Relaxed point defects in LaInO3 (Pnma)

Each is one defect in a periodic cell, named by the atoms that it adds and removes. Nearby atoms may have rearranged, and its site needn't be the most stable one. Unless it was free, the lattice is the bulk crystal's, which may come from another functional.

One interstitial Cu atom (CuIn16La16O48), relaxed in r2SCAN with the lattice free:
81
Lattice="0.0359 -0.0092 11.4872 5.9817 -8.296 -5.7182 0.015 16.6121 -0.0135" pbc="T T T"
O 4.722 -4.619 -4.074
O 4.829 0.548 -3.996
O 4.775 8.827 -4.04
O 4.875 3.705 -3.943
In 2.985 4.187 -2.854
La 5.644 -2.04 -2.768
La 5.683 6.166 -2.804
O 2.726 2.103 -2.259
O 2.729 10.374 -2.247
O 4.191 -3.559 -1.183
O 4.169 -0.445 -1.137
O 4.178 4.626 -1.09
O 4.131 7.705 -1.144
O 5.583 -6.125 -0.799
O 5.731 2.064 -0.64
La 2.704 -2.035 -0.108
La 2.613 6.165 -0.07
In 5.984 -4.132 -0.03
In 5.992 -0.001 0.004
In 6 4.114 0.035
In 0.09 12.471 0.002
La 3.335 2.076 0.061
In 5.771 7.999 0.136
La 3.311 10.37 0.057
O 0.254 6.214 0.639
O 0.318 14.546 0.617
O 1.795 0.535 1.131
O 1.786 3.647 1.112
O 1.838 8.76 1.103
O 1.853 11.944 1.124
O 4.83 -4.664 1.726
O 4.806 0.489 1.744
O 4.772 3.564 1.768
O 4.778 8.844 1.773
O 3.285 -2.086 2.192
O 3.315 6.195 2.217
La 0.253 2.154 2.559
La 0.402 10.365 2.801
In 3.022 -4.159 2.861
In 3.012 -0.017 2.859
In 2.999 4.114 2.897
In 3.006 8.271 2.87
La 5.67 -2.061 2.952
La 5.664 6.177 3.095
O 2.752 10.369 3.511
O 2.676 2.034 3.647
O 1.232 -0.647 4.043
O 1.209 4.702 3.966
O 1.184 7.831 3.966
O 1.204 12.916 3.992
O 4.199 -3.631 4.58
O 4.246 -0.526 4.593
O 4.204 7.759 4.618
O 4.231 4.601 4.664
Cu 1.346 1.274 4.947
O 5.728 -6.228 5.093
O 5.851 2.087 5.116
La 2.709 -2.074 5.63
In 5.98 -4.142 5.7
La 2.663 6.202 5.652
In 6.024 8.307 5.724
La 3.32 10.35 5.812
La 3.589 2.202 6.001
O 0.271 6.231 6.356
O 0.341 14.401 6.519
O 1.831 0.568 6.837
O 1.862 3.713 6.842
O 1.828 8.764 6.847
O 1.808 11.875 6.885
O 3.301 -2.056 7.932
O 3.334 6.215 7.934
La 0.367 2.081 8.475
La 0.375 10.332 8.492
In 3.016 0.005 8.584
In 3.028 8.278 8.595
In 3.019 12.466 8.588
O 1.208 -0.494 9.713
O 1.212 4.662 9.723
O 1.215 7.789 9.702
O 1.262 12.964 9.745
In 0.06 8.278 11.461

Zn in place of one In atom (In15La16O48Zn, charge -1), loosely relaxed in r2SCAN:
80
Lattice="0 0 11.4697 -5.9497 -8.2507 5.7349 5.9497 -8.2507 5.7349" pbc="T T T"
In -2.974 -4.127 2.868
La -0.314 -2.032 2.869
O 1.165 -3.609 3.977
O -1.796 -3.615 4.609
O -0.292 -6.19 5.08
Zn -5.946 -8.249 5.737
In -0.006 -4.117 5.739
In 0.001 -0.003 5.733
La 3.375 -6.269 5.83
La -2.692 -6.229 5.822
O 0.272 -2.061 6.437
O 1.816 -4.648 6.835
O -4.158 -7.809 6.856
O 1.797 -7.769 6.86
O -1.165 -7.775 7.488
O 4.777 -7.811 7.463
O -1.197 -4.663 7.465
O -2.711 -10.326 7.936
O 3.234 -10.322 7.954
La 0.326 -6.182 8.487
In -2.97 -8.262 8.604
In 2.98 -8.251 8.61
In -2.975 -4.128 8.599
In 2.974 -4.128 8.601
La -0.32 -10.326 8.683
La -0.328 -1.988 8.777
O -3.246 -6.195 9.257
O 2.695 -6.188 9.268
O 1.178 -11.877 9.73
O -4.776 -8.761 9.72
O 1.177 -8.764 9.725
O 1.174 -3.614 9.708
O -1.787 -11.87 10.342
O -1.797 -8.77 10.349
O -1.805 -3.627 10.347
O 4.147 -8.74 10.36
O -0.28 -6.192 10.791
O -0.231 -14.45 10.874
La -3.315 -10.329 11.374
La 2.665 -10.319 11.375
In 0 -12.375 11.48
In 0 -8.254 11.468
In 0.001 -4.132 11.457
La -2.666 -6.19 11.559
La 3.312 -6.179 11.564
O 0.279 -10.315 12.147
O 0.229 -2.058 12.064
O 1.803 -12.885 12.59
O -4.148 -7.762 12.578
O 1.796 -7.739 12.588
O 1.786 -4.638 12.596
O -1.173 -12.891 13.231
O -1.177 -7.744 13.212
O 4.775 -7.745 13.213
O -1.178 -4.631 13.207
O -2.694 -10.317 13.67
O 3.245 -10.312 13.678
La 0.327 -14.517 14.164
In -2.983 -8.253 14.327
In 2.969 -8.245 14.335
La 0.32 -6.182 14.259
In 2.975 -4.128 14.336
La -0.324 -10.323 14.45
O -3.233 -6.182 14.982
O 2.711 -6.181 15.001
O 1.163 -8.731 15.447
O 1.197 -11.846 15.471
O -4.779 -8.692 15.473
O -1.815 -11.856 16.101
O -1.803 -8.733 16.08
O 4.157 -8.701 16.078
O -0.273 -14.444 16.503
La 2.695 -10.275 17.115
La -3.379 -10.236 17.108
In 0.005 -12.388 17.199
In 0 -8.253 17.202
O 0.292 -10.315 17.859
O 1.802 -12.881 18.323
O -1.163 -12.898 18.962
La 0.316 -14.48 20.07

Zn in place of one In atom (In15La16O48Zn, charge +1, atomic moments summing to 1.8 μB), loosely relaxed in r2SCAN:
80
Lattice="0 0 11.4697 -5.9497 -8.2507 5.7349 5.9497 -8.2507 5.7349" pbc="T T T"
In -2.975 -4.127 2.868
La -0.315 -2.053 2.915
O 1.173 -3.621 3.982
O -1.802 -3.623 4.612
O -0.283 -6.195 5.08
In -0.011 -4.121 5.738
In 0.001 -0.002 5.733
La -2.67 -6.197 5.813
La 3.32 -6.218 5.819
O 0.273 -2.057 6.413
O -4.22 -7.823 6.847
O 1.809 -4.625 6.841
O 1.796 -7.759 6.863
O 4.803 -7.847 7.395
O -1.211 -7.763 7.466
O -1.195 -4.651 7.47
O -2.71 -10.32 7.953
O 3.233 -10.319 7.953
La 0.316 -6.181 8.487
In -2.969 -8.27 8.623
In 2.962 -8.265 8.601
In -2.975 -4.128 8.599
In 2.975 -4.127 8.602
La -0.307 -10.343 8.682
La -0.317 -2.026 8.73
O -3.265 -6.21 9.242
O 2.723 -6.202 9.236
O 1.168 -11.91 9.736
O -4.766 -8.76 9.727
O 1.18 -8.77 9.73
O 1.179 -3.615 9.718
O 4.177 -8.754 10.308
O -1.798 -3.608 10.335
O -1.787 -11.946 10.363
O -1.795 -8.789 10.356
O -0.29 -6.195 10.791
O -0.217 -14.509 10.907
La -3.312 -10.352 11.388
La 2.675 -10.314 11.378
In -0.015 -4.136 11.438
In 0.015 -12.37 11.499
In -0.001 -8.254 11.47
La 3.31 -6.154 11.548
Zn -0.001 -0.002 11.469
La -2.678 -6.194 11.558
O 0.215 -1.998 12.03
O 0.289 -10.312 12.148
O 1.795 -12.902 12.603
O -4.179 -7.749 12.632
O 1.796 -7.72 12.58
O 1.785 -4.563 12.574
O -1.18 -12.892 13.218
O -1.18 -7.735 13.21
O 4.766 -7.747 13.209
O -1.168 -4.597 13.202
O -2.722 -10.303 13.701
O 3.265 -10.296 13.695
La 0.317 -14.481 14.21
In -2.964 -8.241 14.336
In 2.969 -8.236 14.315
La 0.31 -6.166 14.26
In 2.975 -4.128 14.335
La -0.315 -10.325 14.45
O -3.232 -6.187 14.983
O 2.711 -6.186 14.983
O 1.196 -11.855 15.465
O -4.806 -8.658 15.542
O 1.21 -8.744 15.469
O -1.807 -11.878 16.096
O -1.799 -8.744 16.077
O 4.22 -8.686 16.089
O -0.274 -14.447 16.526
La -3.323 -10.289 17.117
La 2.669 -10.309 17.123
In 0.011 -12.384 17.198
In 0.001 -8.253 17.202
O 0.282 -10.309 17.858
O 1.806 -12.877 18.322
O -1.171 -12.884 18.954
La 0.316 -14.452 20.023

Zn in place of one In atom (In15La16O48Zn, charge +3, atomic moments summing to 1.8 μB), loosely relaxed in r2SCAN:
80
Lattice="0 0 11.4697 -5.9497 -8.2507 5.7349 5.9497 -8.2507 5.7349" pbc="T T T"
La -0.335 -2.075 2.955
O 1.154 -3.681 3.905
O -1.821 -3.693 4.619
O -0.228 -6.211 5.029
In 0.01 -4.147 5.676
La -2.618 -6.132 5.809
La 3.216 -6.119 5.787
O 4.485 -8.517 6.231
O 0.299 -2.071 6.243
O 1.798 -4.569 6.821
O 1.766 -7.721 6.899
O -4.18 -7.641 6.893
O -1.23 -7.714 7.407
O 4.656 -7.922 7.493
O -1.145 -4.558 7.459
O -2.701 -10.323 7.945
O 3.171 -10.308 8.066
La 0.249 -6.169 8.504
La -0.211 -2.088 8.526
In -2.968 -8.259 8.579
In 2.985 -4.146 8.575
La -0.349 -10.383 8.678
In 2.799 -8.281 8.702
O 2.657 -6.199 9.237
O -3.171 -6.149 9.227
O -4.83 -8.666 9.63
O 1.119 -11.984 9.703
O 1.213 -3.606 9.702
O 1.078 -8.822 9.764
O -1.837 -8.753 10.337
O -1.73 -3.38 10.267
O -1.828 -12.004 10.369
O 4.104 -8.723 10.366
O -0.327 -6.148 10.798
O -0.253 -14.576 10.864
La 2.622 -10.38 11.348
La -3.273 -10.336 11.37
In 5.927 -8.25 11.447
In -0.019 -4.082 11.39
In -0.002 -12.414 11.489
In -0.054 -8.258 11.471
La -2.682 -6.228 11.542
La 3.276 -6.14 11.498
O 0.239 -10.335 12.14
O 0.329 -1.922 12.06
O 1.801 -4.514 12.52
O 1.831 -12.821 12.571
O -4.184 -7.763 12.587
O 1.714 -7.656 12.552
O -1.195 -12.99 13.186
O -1.204 -7.676 13.183
O -1.154 -4.458 13.183
O 4.813 -7.883 13.355
O 3.283 -10.266 13.649
O -2.687 -10.331 13.662
In 2.873 -8.252 14.179
La 0.283 -6.078 14.177
La 0.442 -14.402 14.266
In 3.011 -12.314 14.334
In -2.942 -8.258 14.309
In -2.989 -4.153 14.337
In 2.979 -4.145 14.3
La -0.292 -10.344 14.442
O -3.233 -6.202 14.955
O 2.721 -6.246 14.954
O 1.135 -11.993 15.395
O -4.775 -8.736 15.398
O 1.41 -8.888 15.581
O -1.714 -8.819 16.008
O -1.798 -11.937 16.068
O -0.28 -14.464 16.556
La -3.235 -10.351 17.079
Zn -5.515 -8.152 17.077
In -0.01 -12.416 17.199
La 2.59 -10.425 17.25
In 0.025 -8.251 17.185
O 0.235 -10.336 17.84
O 1.877 -12.756 18.227
O -1.173 -12.911 18.941
La 0.321 -14.48 20.004

Zn in place of one In atom (In15La16O48Zn, atomic moments summing to 0.9 μB), loosely relaxed in r2SCAN:
80
Lattice="0 0 11.4697 -5.9497 -8.2507 5.7349 5.9497 -8.2507 5.7349" pbc="T T T"
In -2.977 -4.127 2.869
In 2.973 -4.128 2.869
La -0.303 -2.047 2.89
O 1.166 -3.618 3.984
O -1.802 -3.617 4.613
O -0.288 -6.194 5.084
Zn -5.949 -8.249 5.741
In -0.011 -4.119 5.742
In -0.001 -0.003 5.736
La -2.686 -6.223 5.835
La 3.345 -6.234 5.807
O 0.263 -2.06 6.434
O 1.81 -4.637 6.843
O -4.176 -7.8 6.867
O 1.81 -7.769 6.855
O 4.812 -7.852 7.398
O -1.172 -7.772 7.488
O -1.199 -4.661 7.47
O -2.709 -10.326 7.951
O 3.237 -10.32 7.951
La 0.321 -6.182 8.488
In -2.97 -8.265 8.613
In 2.965 -8.268 8.599
In -2.975 -4.127 8.604
In 2.973 -4.128 8.604
La -0.321 -10.337 8.683
La -0.349 -2.007 8.76
O 2.722 -6.205 9.241
O -3.251 -6.197 9.261
O 1.171 -11.894 9.733
O -4.77 -8.761 9.734
O 1.179 -8.769 9.727
O 1.177 -3.606 9.716
O 4.165 -8.743 10.316
O -1.797 -3.615 10.341
O -1.792 -11.901 10.358
O -1.797 -8.777 10.358
O -0.286 -6.191 10.792
O -0.233 -14.479 10.89
La -3.317 -10.34 11.381
La 2.668 -10.313 11.376
In 0.003 -12.377 11.488
In -0.001 -8.253 11.469
In -0.005 -4.129 11.453
La -2.674 -6.193 11.564
La 3.313 -6.17 11.557
O 0.281 -10.314 12.149
O 0.231 -2.027 12.053
O 1.795 -12.89 12.601
O -4.17 -7.76 12.628
O 1.794 -7.731 12.583
O 1.789 -4.605 12.583
O -1.178 -12.894 13.228
O -1.182 -7.739 13.212
O 4.768 -7.746 13.209
O -1.174 -4.615 13.209
O -2.723 -10.301 13.7
O 3.249 -10.31 13.679
La 0.344 -14.493 14.187
In -2.967 -8.236 14.342
In 2.967 -8.243 14.328
La 0.319 -6.175 14.261
La -0.32 -10.326 14.454
O -3.236 -6.184 14.991
O 2.706 -6.181 14.989
O 1.195 -11.85 15.471
O -4.815 -8.651 15.545
O 1.169 -8.736 15.452
O -1.813 -11.869 16.101
O -1.814 -8.738 16.086
O 4.168 -8.703 16.077
O -0.266 -14.446 16.512
La -3.348 -10.271 17.132
La 2.685 -10.284 17.108
In 0.009 -12.387 17.201
In -0.001 -8.254 17.204
O 0.286 -10.312 17.86
O 1.801 -12.888 18.329
O -1.171 -12.888 18.957
La 0.303 -14.457 20.051

Zn in place of one In atom (In15La16O48Zn, charge +2, atomic moments summing to 0.9 μB), loosely relaxed in r2SCAN:
80
Lattice="0 0 11.4697 -5.9497 -8.2507 5.7349 5.9497 -8.2507 5.7349" pbc="T T T"
La -0.304 -2.112 3.041
O 1.182 -3.671 4.031
O -1.81 -3.658 4.617
O -0.282 -6.204 5.105
In -0.008 -0.013 5.731
La -2.636 -6.214 5.78
La 3.244 -6.131 5.797
In -0.031 -4.132 5.772
O 0.234 -2.073 6.389
O -5.149 -9.22 6.749
O -4.243 -8.063 6.943
O 1.737 -7.727 6.86
O 1.753 -4.611 6.922
O 4.667 -7.62 7.276
O -1.282 -7.778 7.413
O -1.231 -4.721 7.454
O 3.312 -10.301 7.887
O -2.668 -10.352 7.985
La 0.298 -6.286 8.417
In 2.97 -8.251 8.553
In -2.97 -4.167 8.588
In 2.944 -4.125 8.645
La -0.298 -10.383 8.703
In -2.924 -8.324 8.712
La -0.345 -1.978 8.696
O -3.29 -6.256 9.232
O 2.69 -6.187 9.281
O 1.205 -11.91 9.732
O 1.194 -8.781 9.698
O -4.741 -8.814 9.767
O 1.211 -3.43 9.868
O 4.226 -8.799 10.226
O -1.731 -3.597 10.334
O -1.814 -11.964 10.394
O -1.765 -8.836 10.399
O -0.329 -6.257 10.724
O -0.296 -14.439 10.804
La 2.679 -10.302 11.346
La -3.31 -10.371 11.423
In 0.013 -4.299 11.375
In 0.018 -12.388 11.486
In 0.017 -8.276 11.47
La -2.715 -6.255 11.538
La 3.319 -6.157 11.589
O 0.32 -10.334 12.131
O 1.804 -4.479 12.533
O 1.755 -13.035 12.617
O -4.185 -7.772 12.62
O 1.774 -7.7 12.571
O -1.18 -12.808 13.248
O 4.746 -7.772 13.195
O -1.207 -7.699 13.173
O -1.052 -4.458 13.217
O -2.756 -10.305 13.739
O 3.229 -10.349 13.651
La 0.253 -14.445 14.233
In 2.934 -8.267 14.304
In -2.974 -8.243 14.334
La 0.288 -6.179 14.287
In -2.952 -4.109 14.301
In 2.977 -4.141 14.345
La -0.319 -10.373 14.416
O 2.664 -6.201 14.944
O -3.169 -6.171 14.953
O 1.158 -8.775 15.437
O 1.211 -11.9 15.462
O -4.882 -8.562 15.499
O 4.142 -8.81 16.032
O -1.763 -11.909 16.084
O -1.803 -8.736 16.059
O -0.267 -14.46 16.54
Zn 5.699 -8.08 16.999
La -3.179 -10.324 17.126
La 2.625 -10.332 17.065
In 0.026 -12.401 17.205
In -0.007 -8.288 17.181
O 0.257 -10.332 17.862
O 1.835 -12.887 18.307
O -1.169 -12.891 18.951
La 0.337 -14.46 19.983

One interstitial O atom (In16La16O49), relaxed in r2SCAN with the lattice free:
81
Lattice="0.0347 -0.0329 11.5489 5.9429 -8.2384 -5.7325 0.034 16.4762 11.5012" pbc="T T T"
O 4.195 -3.607 -1.131
O 5.68 -6.184 -0.526
La 2.657 -2.054 -0.043
In 0 0.002 0.002
O 1.834 0.359 1.127
O 4.741 -4.63 1.761
O 4.804 0.467 1.815
O 3.226 -2.069 2.273
In 2.972 0.006 2.942
La 0.21 1.973 2.911
La 5.619 -2.013 2.974
In 3.08 4.08 3.054
O 2.679 2.012 3.696
O 1.167 -0.512 4.054
O 1.233 4.656 4.07
O 4.078 -3.653 4.671
O 4.168 -0.525 4.685
O 4.229 4.636 4.711
O 5.67 -6.21 5.137
O 5.727 2.037 5.144
In 5.854 -4.101 5.694
La 2.638 -2.072 5.72
La 2.681 6.185 5.716
In 5.972 -0.029 5.804
In 0.025 4.129 5.783
In 0.032 8.235 5.766
La 3.332 2.023 5.953
O 0.279 6.191 6.417
O 1.816 0.439 6.937
O 1.837 3.625 6.89
O 1.82 8.726 6.9
O 4.864 -4.636 7.547
O 4.786 8.712 7.5
O 4.815 0.46 7.565
O 4.807 3.606 7.559
O 3.297 -2.088 8.026
O 3.27 6.178 8.011
La 0.339 2.083 8.561
In 3.003 8.228 8.649
La 0.373 10.304 8.561
In 3.032 -4.142 8.679
In 3.007 -0.042 8.68
In 2.985 4.121 8.685
La 5.674 6.142 8.747
La 5.704 -2.11 8.773
O 2.746 2.038 9.29
O 2.805 10.303 9.283
O 1.056 4.561 9.58
O 1.226 -0.533 9.82
O 1.221 7.755 9.79
O 1.227 12.828 9.771
O 4.25 4.704 10.349
O 4.214 7.81 10.398
O 4.174 -0.469 10.471
O 5.731 2.032 10.934
La 2.739 6.249 11.479
In 0.056 12.332 11.541
La 3.364 1.879 11.611
In 5.961 4.1 11.574
In 5.991 8.212 11.587
La 3.327 10.274 11.635
O 1.981 3.85 11.846
O 0.311 6.141 12.179
O 0.302 14.398 12.152
O 1.856 8.661 12.664
O 1.824 11.832 12.675
O 1.904 3.173 13.122
O 4.806 8.691 13.319
O 4.836 3.582 13.352
O 3.272 6.096 13.801
La 0.355 10.276 14.342
In 3.023 8.193 14.44
In 2.998 12.342 14.408
La 5.699 6.145 14.564
O 2.741 10.266 15.068
O 1.218 7.731 15.558
O 1.211 12.816 15.557
O 4.208 7.704 16.186
La 3.326 10.264 17.377
O 0.294 14.389 17.973
O 1.857 11.845 18.439

One interstitial He atom (HeIn16La16O48), relaxed in r2SCAN with the lattice free:
81
Lattice="0.0039 0 -11.4674 -5.9752 -8.2371 -5.7317 -0.0003 16.4744 0" pbc="T T T"
O -5.838 -2.069 -16.59
O -5.686 6.168 -16.547
La -5.654 -6.199 -14.405
La -5.654 2.061 -14.405
In -3.003 -4.118 -14.328
In -3.003 -0.021 -14.329
O -3.252 2.034 -13.709
O -3.253 10.301 -13.707
O -4.801 4.571 -13.252
O -4.8 7.763 -13.251
O -4.817 -3.677 -13.191
O -4.816 -0.462 -13.19
O -1.807 -0.505 -12.574
O -1.795 4.569 -12.628
O -1.794 7.766 -12.628
O -1.808 12.842 -12.574
La -3.325 -2.069 -11.551
In -5.918 4.135 -11.466
In -0.028 4.068 -11.478
La -3.177 6.168 -11.521
In -5.919 8.2 -11.467
In -0.028 8.268 -11.478
La -2.668 2.005 -11.388
La -2.669 10.33 -11.387
O -5.727 -2.069 -10.824
O -5.408 6.167 -10.771
O -4.171 -4.598 -10.328
O -4.172 0.459 -10.327
O -4.151 3.559 -10.33
O -4.151 8.775 -10.33
O -1.179 0.47 -9.718
O -1.197 3.582 -9.736
O -1.197 8.754 -9.736
O -1.179 11.866 -9.718
O -2.726 -2.069 -9.241
O -2.653 6.168 -9.205
La -5.646 -6.217 -8.704
La -5.646 2.078 -8.705
In -2.977 -0.013 -8.583
In -2.978 4.101 -8.596
In -2.978 8.235 -8.596
In -2.978 12.348 -8.583
La -0.28 6.168 -8.507
La -0.329 14.405 -8.509
O -3.262 2.04 -7.928
O -3.263 10.295 -7.929
O -4.797 -3.621 -7.464
O -4.796 -0.518 -7.464
O -4.796 4.616 -7.491
O -4.797 7.72 -7.491
O -1.804 -0.516 -6.827
O -1.806 4.58 -6.85
O -1.806 7.755 -6.85
O -1.804 12.851 -6.828
O -0.259 2.024 -6.358
O -0.259 10.311 -6.359
La -3.492 -2.07 -5.869
La -3.3 6.168 -5.847
In -5.967 4.114 -5.73
In -0.012 4.096 -5.722
In -5.967 8.222 -5.729
In -0.013 8.24 -5.723
La -2.653 2.006 -5.638
La -2.653 10.33 -5.638
He -1.453 14.405 -5.046
O -4.188 -4.587 -4.626
O -4.188 0.448 -4.627
O -4.169 3.592 -4.629
O -4.169 8.744 -4.629
O -1.15 0.377 -3.97
O -1.189 3.582 -3.992
O -1.19 8.754 -3.992
O -1.152 11.957 -3.97
O -2.707 6.168 -3.535
O -2.927 -2.069 -3.428
In -2.996 4.102 -2.889
In -2.996 8.233 -2.889
La -0.335 6.168 -2.796
La -0.342 14.406 -2.76
O -0.279 2.027 -0.67
O -0.279 10.308 -0.671

One interstitial Mg atom (In16La16MgO48), relaxed in r2SCAN with the lattice free:
81
Lattice="0.0188 0.0537 11.4899 6.0312 8.257 -5.6967 -0.0409 16.5293 -11.4124" pbc="T T T"
La 5.644 22.683 -14.175
O 4.182 21.095 -12.585
O 5.744 18.595 -12.058
La 3.329 18.546 -11.38
In 5.995 20.659 -11.423
In 5.99 24.79 -11.437
O 1.722 17.002 -10.277
O 4.8 20.18 -9.71
O 4.681 17.222 -9.621
O 3.306 14.505 -9.178
In 3.055 20.648 -8.624
In 2.975 12.422 -8.528
In 2.972 16.596 -8.476
La 5.633 22.736 -8.459
La 5.644 14.501 -8.188
O 2.506 18.663 -7.616
O 1.158 12.868 -7.447
O 1.19 15.952 -7.449
O 4.191 21.175 -6.812
O 4.156 12.886 -6.717
O 4.219 16.096 -6.709
O 5.735 10.31 -6.381
O 5.841 18.568 -6.285
La 2.606 14.478 -5.727
In 6.003 20.681 -5.681
In -0.016 8.327 -5.639
La 3.3 10.423 -5.622
La 3.604 18.395 -5.387
O 0.199 14.471 -5.084
O 1.817 12.026 -4.608
O 1.85 16.921 -4.574
O 1.767 8.991 -4.535
O 4.74 8.73 -4.081
O 4.842 11.933 -3.917
O 4.857 20.132 -3.916
O 4.94 16.941 -3.845
O 3.315 6.155 -3.562
O 3.349 14.473 -3.43
In 2.972 8.247 -2.892
La 0.35 10.419 -2.932
In 3.009 20.671 -2.856
In 2.952 12.436 -2.81
La 5.796 14.5 -2.779
In 3.015 16.489 -2.751
O 2.759 10.326 -2.201
O 2.752 18.576 -2.22
O 0.971 12.793 -1.861
O 1.199 4.534 -1.795
O 1.273 7.747 -1.658
O 1.165 16.046 -1.68
O 4.264 7.674 -1.215
O 4.183 16.08 -0.951
O 3.599 12.794 -0.853
O 5.764 10.244 -0.786
La 2.77 6.159 -0.136
In 0.024 4.098 -0.006
In 0.133 8.273 0.07
La 3.373 10.468 0.099
La 2.503 14.618 0.062
In 5.497 13.133 0.267
O 0.349 6.173 0.6
O 0.178 14.508 0.674
O 1.843 3.536 1.07
O 1.86 8.84 1.191
O 1.744 11.954 1.246
O 4.877 8.849 1.73
O 4.791 11.965 1.938
O 3.35 6.252 2.137
La 0.245 1.95 2.541
La 0.407 10.384 2.835
In 3.053 8.305 2.876
O 2.74 10.361 3.588
O 1.384 4.714 3.789
O 1.215 7.761 4.09
O 4.21 7.732 4.58
Mg 1.236 3.208 5.008
La 2.669 6.185 5.624
In 5.962 8.291 5.694
O 1.995 3.506 6.77
O 0.439 6.625 6.903
La 0.377 2.134 8.453

One interstitial F atom (FIn16La16O48, net moment 1 μB), relaxed in r2SCAN with the lattice free:
81
Lattice="0.0185 0.0076 -11.5446 -5.9265 8.2555 -5.7683 0.0298 16.5248 -0.0113" pbc="T T T"
O -5.614 14.461 -16.787
O -5.6 22.698 -16.728
O -5.375 12.2 -15.237
La -5.565 18.562 -14.546
La -5.798 10.08 -14.4
In -2.965 12.39 -14.429
O -3.3 10.363 -13.858
O -3.16 18.579 -13.893
O -4.742 7.78 -13.319
O -4.712 16.089 -13.347
O -4.656 21.133 -13.293
O -4.471 13.105 -13.026
O -1.71 16.033 -12.764
O -1.742 4.635 -12.72
O -1.787 7.801 -12.704
O -1.671 12.911 -12.744
La -3.226 6.174 -11.651
La -3.135 14.481 -11.593
In -5.856 16.458 -11.56
La -2.65 18.526 -11.574
In -5.88 8.209 -11.511
La -2.635 10.312 -11.499
In -5.842 12.411 -11.529
O -5.582 22.689 -10.885
O -5.601 14.457 -10.837
O -4.067 8.706 -10.435
O -4.1 11.812 -10.359
O -4.095 16.996 -10.44
O -4.136 20.096 -10.414
O -1.435 3.383 -9.992
O -1.18 16.868 -9.91
O -1.119 8.748 -9.823
O -1.129 11.883 -9.842
O -2.576 6.148 -9.348
O -2.673 14.423 -9.254
La -5.563 10.317 -8.781
La -5.559 18.575 -8.781
In -2.895 8.201 -8.694
In -2.94 16.505 -8.696
In -2.926 20.638 -8.684
La -0.144 6.143 -8.628
In -2.907 12.349 -8.646
La -0.243 14.416 -8.624
O -3.152 10.276 -8.022
O -3.128 18.563 -7.998
O -4.692 7.708 -7.559
O -4.742 12.84 -7.567
O -4.722 16.037 -7.569
O -4.669 21.129 -7.541
O -1.667 4.608 -6.985
O -1.619 12.977 -7.032
O -1.686 16.106 -6.969
O -1.781 7.797 -6.866
O -0.19 10.299 -6.447
O -0.193 2.062 -6.318
La -3.214 14.511 -5.975
La -3.242 6.136 -5.894
In -5.886 8.239 -5.833
La -2.519 10.128 -5.751
In -5.915 12.36 -5.802
In 0.03 12.382 -5.784
In -5.909 16.516 -5.812
In -5.883 20.617 -5.807
La -2.573 18.576 -5.677
F -3.545 12.168 -5.206
O -4.14 8.75 -4.656
O -4.09 16.985 -4.703
O -4.084 20.164 -4.687
O -1.148 3.651 -4.039
O -1.147 8.745 -4.046
O -1.139 11.88 -3.999
O -1.122 16.976 -4.041
O -2.701 6.198 -3.571
O -2.729 14.407 -3.617
In -2.931 16.478 -2.95
In -2.948 4.129 -2.915
In -2.96 8.262 -2.915
La -0.298 6.177 -2.796
La -0.294 14.409 -2.809
O -0.208 2.056 -0.688
O -0.262 10.313 -0.701

One interstitial C atom (CIn16La16O48, net moment 2 μB), relaxed in r2SCAN with the lattice free:
81
Lattice="0.0132 -0.032 11.5282 5.9636 -8.2563 -5.7341 0.013 16.5124 11.4819" pbc="T T T"
O 4.176 -3.622 -1.12
O 5.711 -6.173 -0.576
La 2.635 -2.093 -0.06
In 5.965 -4.112 0.054
O 1.771 0.406 1.187
O 4.739 -4.631 1.76
O 4.789 0.457 1.779
O 3.219 -2.074 2.254
La 0.254 2.024 2.848
In 2.974 -0.014 2.948
La 5.623 -2.051 2.983
In 3.026 4.092 3.001
O 2.697 2.023 3.63
O 1.181 -0.508 4.073
O 1.204 4.667 4.086
O 4.073 -3.662 4.667
O 4.167 -0.546 4.666
O 4.183 4.619 4.68
O 5.656 -6.219 5.121
O 5.696 2.043 5.126
In 5.837 -4.117 5.72
La 2.604 -2.09 5.704
La 2.677 6.185 5.7
In 0.011 0.012 5.808
In 5.96 -0.02 5.775
In 5.968 4.103 5.784
In 0.042 8.233 5.752
La 3.307 2.057 5.931
O 0.276 6.203 6.427
O 1.802 0.475 6.931
O 1.818 3.642 6.91
O 1.798 8.771 6.877
O 4.732 -4.665 7.529
O 4.806 0.456 7.544
O 4.772 3.603 7.52
O 4.775 8.752 7.49
O 3.279 -2.087 8.014
O 3.234 6.212 7.993
La 0.324 10.332 8.544
La 0.334 2.105 8.561
In 2.98 8.272 8.616
La 5.694 -2.125 8.726
In 2.991 -0.043 8.651
In 2.977 4.148 8.702
La 5.675 6.202 8.714
O 2.762 2.045 9.289
O 2.717 10.334 9.274
O 1.01 4.508 9.612
O 1.215 -0.517 9.819
O 1.199 7.763 9.766
O 1.189 12.876 9.767
O 4.316 4.847 10.24
O 4.2 7.904 10.369
O 4.15 -0.479 10.46
O 5.704 2.037 10.9
In 5.906 4.129 11.535
La 2.76 6.374 11.451
La 3.374 1.737 11.579
La 3.322 10.32 11.599
O 2.458 3.964 11.793
O 0.306 6.157 12.134
O 0.252 14.434 12.109
O 1.834 8.696 12.622
O 1.793 11.876 12.639
C 1.703 3.581 12.764
O 4.823 3.612 13.346
O 4.778 8.752 13.276
O 3.267 6.158 13.786
La 0.311 10.308 14.309
In 2.996 8.24 14.417
In 2.962 12.372 14.382
La 5.655 6.165 14.528
O 2.69 10.3 15.042
O 1.174 7.74 15.512
O 1.191 12.867 15.536
O 4.173 7.723 16.154
In 5.961 8.233 17.278
La 3.276 10.322 17.359
O 0.239 14.451 17.948
O 1.779 11.897 18.397
In 2.986 12.367 20.151
